Relaxed crystal structures

CaBi2O4 (R-3m), relaxed in HSE06+D3:
{"group": "R-3m", "cell": {"a": 3.886, "c": 28.481}, "sites": [["Ca", "3a", 0, 0, 0], ["Bi", "6c", 0, 0, 0.2293], ["O", "6c", 0, 0, 0.2991], ["O", "6c", 0, 0, 0.1007]]}

Bi2SF4 (R-3m), relaxed in HSE06+D3:
{"group": "R-3m", "cell": {"a": 4.065, "c": 21.481}, "sites": [["S", "3a", 0, 0, 0], ["Bi", "6c", 0, 0, 0.2472], ["F", "6c", 0, 0, 0.1409], ["F", "6c", 0, 0, 0.4294]]}

SrBi2O4 (R-3m), relaxed in HSE06+D3:
{"group": "R-3m", "cell": {"a": 3.937, "c": 29.19}, "sites": [["Sr", "3a", 0, 0, 0], ["Bi", "6c", 0, 0, 0.2269], ["O", "6c", 0, 0, 0.2952], ["O", "6c", 0, 0, 0.105]]}

BaBi2O4 (R-3m), relaxed in HSE06+D3:
{"group": "R-3m", "cell": {"a": 3.992, "c": 30.099}, "sites": [["Ba", "3a", 0, 0, 0], ["Bi", "6c", 0, 0, 0.2239], ["O", "6c", 0, 0, 0.2903], ["O", "6c", 0, 0, 0.1097]]}

PbBi2O4 (R-3m), relaxed in HSE06+D3:
{"group": "R-3m", "cell": {"a": 3.933, "c": 29.85}, "sites": [["Pb", "3a", 0, 0, 0], ["Bi", "6c", 0, 0, 0.2254], ["O", "6c", 0, 0, 0.2929], ["O", "6c", 0, 0, 0.1098]]}

Bi2OF4 (R-3m), relaxed in HSE06+D3:
{"group": "R-3m", "cell": {"a": 4.127, "c": 22.912}, "sites": [["O", "3a", 0, 0, 0], ["Bi", "6c", 0, 0, 0.0875], ["F", "6c", 0, 0, 0.215], ["F", "6c", 0, 0, 0.4091]]}

Hf4BiN2 (R-3m), relaxed in HSE06+D3:
{"group": "R-3m", "cell": {"a": 3.232, "c": 37.532}, "sites": [["Bi", "3a", 0, 0, 0], ["Hf", "6c", 0, 0, 0.1323], ["Hf", "6c", 0, 0, 0.2665], ["N", "6c", 0, 0, 0.4328]]}

SrBi2O4 (C2/c), relaxed in HSE06+D3:
{"group": "C2/c", "cell": {"a": 16.638, "b": 11.846, "c": 12.339, "beta": 124.36}, "sites": [["Sr", "8f", 0.0463, 0.1028, 0.4215], ["Sr", "8f", 0.2137, 0.2206, 0.3299], ["Bi", "8f", 0.0594, 0.4061, 0.4511], ["Bi", "8f", 0.0794, 0.2558, 0.9694], ["Bi", "8f", 0.1549, 0.0943, 0.7782], ["Bi", "8f", 0.1885, 0.4614, 0.7902], ["O", "8f", -0.0014, 0.1087, 0.9063], ["O", "8f", 0.0713, 0.348, 0.6229], ["O", "8f", 0.0631, 0.2834, 0.1213], ["O", "8f", 0.1085, 0.0612, 0.2871], ["O", "8f", 0.1385, 0.284, 0.441], ["O", "8f", 0.1949, 0.087, 0.6443], ["O", "8f", 0.1967, 0.4858, 0.6267], ["O", "8f", 0.2171, 0.1726, 0.1296]]}
